Relaxed surfaces of AgGaSe2 (I-42d)

Miller indices refer to the conventional cell with roughly a = 6.0 Å, c = 10.8 Å. A slab's termination, or an adsorbate's site, needn't be the most stable one. Unless it was free, the lattice is the bulk crystal's, which may come from another functional.

A (110) slab (6 Ag, 6 Ga and 12 Se atoms), relaxed in r2SCAN+rVV10:
24
Lattice="6.8617 0 0 -1.7111 6.6449 0 0 0 25.1724" pbc="T T F"
Se -0.627 5.64 6.654
Se 3.674 2.679 7.368
Ga 5.783 3.715 7.819
Ag 3.043 0.125 7.87
Ag -1.461 6.379 8.996
Se 0.296 2.45 9.29
Ga 2.571 3.28 9.406
Se 2.861 5.673 9.66
Se 3.603 2.37 11.4
Ag -0.803 3.326 11.539
Se -0.543 5.943 11.53
Ga 1.776 6.617 11.605
Ag 2.627 3.326 13.633
Se 2.887 5.943 13.643
Ga -1.655 6.617 13.568
Se 0.172 2.37 13.772
Se -0.57 5.673 15.512
Ga 6.002 3.28 15.766
Se 3.727 2.45 15.883
Ag 1.97 6.379 16.176
Ag 6.473 0.125 17.303
Ga 2.353 3.715 17.354
Se 0.243 2.679 17.804
Se 2.804 5.64 18.519

A (101) slab (6 Ag, 6 Ga and 12 Se atoms), relaxed in r2SCAN+rVV10 with the first 10 atoms held:
24
Lattice="5.9449 0 0 -2.9724 6.1844 0 0 0 29.2247" pbc="T T F"
Se 1.486 5.32 11.598
Ag 2.972 3.327 12.413
Se 1.3 1.424 13.065
Ag 0 5.705 13.716
Se -1.486 3.712 14.531
Ga 0 1.898 15.02
Se 1.672 6.18 15.671
Ga 2.972 4.276 16.323
Se 1.486 2.463 16.812
Ag 2.972 0.47 17.626
Se 0.878 4.204 7.504
Ag 2.817 5.618 8.021
Ag 2.696 2.875 8.774
Se 1.626 0.502 9.346
Ga 0.106 4.734 9.68
Se -1.281 2.882 10.435
Ga 0.004 0.944 11.091
Se -1.697 4.747 18.302
Ag 0.215 3.072 19.038
Se 4.588 0.984 19.662
Ga 2.974 5.218 20.312
Ga 2.636 1.35 20.909
Se 1.611 3.449 21.2
Se -1.402 5.793 21.999

A (102) slab (12 Ag, 12 Ga and 24 Se atoms), relaxed in r2SCAN+rVV10:
48
Lattice="5.9449 0 0 0 16.0939 0 0 0 24.6673" pbc="T T F"
Se 4.453 2.161 6.712
Se 4.794 5.961 6.978
Se 4.072 13.96 7.017
Se 4.474 9.784 7.435
Ag 5.421 16.056 7.715
Ga 5.539 3.839 7.794
Ag 5.627 12.174 7.901
Ga 5.669 7.876 8.048
Ag 3.358 1.69 9.021
Ag 3.216 5.559 9.043
Ga 3.087 13.918 9.122
Se 1.737 7.811 9.219
Se 1.373 3.682 9.348
Se 1.535 15.814 9.337
Ga 3.023 9.91 9.353
Se 1.723 11.889 9.406
Ag 0.083 7.684 11.232
Se 4.432 13.925 11.17
Ga 0.076 15.729 11.248
Se 4.649 1.645 11.33
Ga 0.085 3.605 11.402
Se 4.531 5.503 11.361
Se 4.331 9.669 11.366
Ag 5.909 11.789 11.371
Se 1.559 3.635 13.307
Ga 3.057 5.533 13.265
Se 1.676 7.493 13.337
Ag 2.937 13.442 13.296
Se 1.359 15.563 13.301
Ag 3.055 1.453 13.436
Ga 3.048 9.503 13.419
Se 1.46 11.307 13.497
Se 4.345 5.456 15.319
Se 4.508 9.418 15.33
Se 4.696 13.342 15.262
Ga 0.051 15.321 15.314
Se 4.709 1.327 15.448
Ga 0.115 11.313 15.545
Ag 0.243 3.579 15.625
Ag 0.386 7.447 15.646
Ga 2.697 1.262 16.62
Ag 2.655 13.057 16.766
Ga 2.567 5.299 16.873
Ag 2.448 9.175 16.952
Se 1.501 15.448 17.232
Se 1.099 11.272 17.65
Se 1.822 3.177 17.689
Se 1.48 6.976 17.955

A (211) slab (10 Ag, 10 Ga and 20 Se atoms), relaxed in r2SCAN+rVV10 with the first 16 atoms held:
40
Lattice="6.8617 0 0 -0.8642 10.8175 0 0 0 28.1176" pbc="T T F"
Ag 5.142 5.306 11.719
Se 2.702 6.116 12.203
Ag 4.286 1.428 12.364
Se 1.847 2.34 12.606
Ga 2.567 8.367 13.01
Se 0.288 9.088 13.171
Ga 1.711 4.489 13.655
Se 6.294 5.107 14.059
Ag 0.856 0.611 14.301
Se 5.277 1.421 14.785
Ag 5.997 7.55 14.947
Se 3.558 8.463 15.189
Ga 5.142 3.672 15.592
Se 2.863 4.393 15.753
Ga 3.422 10.612 16.238
Se 2.008 0.413 16.641
Se 4.156 1.025 6.953
Ag 6.247 0.244 7.999
Ga 3.899 2.497 8.725
Se 1.827 3.635 8.796
Ag 2.838 10.472 9.165
Se 5.795 7.008 9.701
Se 0.242 10.684 9.717
Ag 1.047 5.773 10.255
Ga 0.817 2.178 10.416
Se 5.375 2.967 10.525
Ga 6.016 8.881 11.05
Se 3.774 9.775 11.473
Ag 2.832 6.714 17.047
Se 0.241 7.364 17.362
Ga -0.312 9.601 17.537
Se 6.302 3.736 17.688
Ag 2.027 2.89 17.845
Se 4.487 10.334 18.382
Ag 4.772 2.094 18.917
Ga 5.985 5.784 18.964
Se 3.794 6.579 19.447
Ga 2.376 4.772 20.079
Se 2.718 2.506 20.322
Se 0.386 5.675 20.93

A (001) slab (6 Ag, 6 Ga and 12 Se atoms), relaxed in r2SCAN+rVV10:
24
Lattice="5.9449 0 0 0 5.9449 0 0 0 30.6698" pbc="T T F"
Se 2.188 1.723 6.808
Ag 0.21 2.107 8.285
Ga 2.556 0.505 8.663
Se 1.296 4.652 9.628
Se 4.397 1.381 9.959
Ag 2.839 3.23 11.159
Ga 5.907 5.896 11.219
Se 1.312 1.497 12.515
Se 4.614 4.464 12.644
Ga 5.924 2.908 13.946
Ag 2.864 0.002 13.976
Se 4.459 1.593 15.335
Se 1.486 4.19 15.335
Ag 0.108 0.002 16.694
Ga 2.994 2.908 16.723
Se 4.304 4.464 18.026
Se 1.66 1.497 18.155
Ag 0.134 3.23 19.511
Ga 3.01 5.896 19.451
Se 4.521 1.381 20.71
Se 1.676 4.652 21.042
Ga 0.417 0.505 22.007
Ag 2.762 2.107 22.385
Se 0.785 1.723 23.861

A (110) slab (10 Ag, 10 Ga and 20 Se atoms), relaxed in r2SCAN+rVV10 with the first 16 atoms held:
40
Lattice="6.8617 0 0 -1.7111 6.6449 0 0 0 33.5797" pbc="T T F"
Se 2.872 5.918 13.506
Ga 0 0 13.637
Ag 2.575 3.322 13.637
Se 0.135 2.388 13.769
Se -0.72 5.71 15.607
Ag 3.431 0 15.739
Ga -0.856 3.322 15.739
Se 3.728 2.596 15.871
Se 0.297 2.596 17.709
Ag 0 0 17.841
Ga 2.575 3.322 17.841
Se 2.711 5.71 17.972
Se 3.566 2.388 19.811
Ga 3.431 0 19.943
Ag -0.856 3.322 19.943
Se -0.559 5.918 20.074
Se -0.719 5.664 6.651
Se 3.626 2.701 7.343
Ag 2.967 0.155 7.81
Ga 5.736 3.726 7.808
Ag -1.485 6.39 9.035
Se 0.257 2.472 9.281
Ga 2.528 3.319 9.378
Se 2.805 5.715 9.58
Se 3.565 2.418 11.375
Ga 3.45 0.022 11.524
Ag -0.835 3.376 11.524
Se -0.578 5.986 11.581
Se 2.852 5.986 21.999
Ga 0.019 0.022 22.056
Ag 2.596 3.376 22.055
Se 0.134 2.418 22.204
Se -0.626 5.715 23.999
Ga 5.959 3.319 24.202
Se 3.688 2.472 24.299
Ag 1.946 6.39 24.544
Ag 6.398 0.155 25.77
Ga 2.305 3.726 25.771
Se 0.196 2.701 26.237
Se 2.712 5.664 26.928
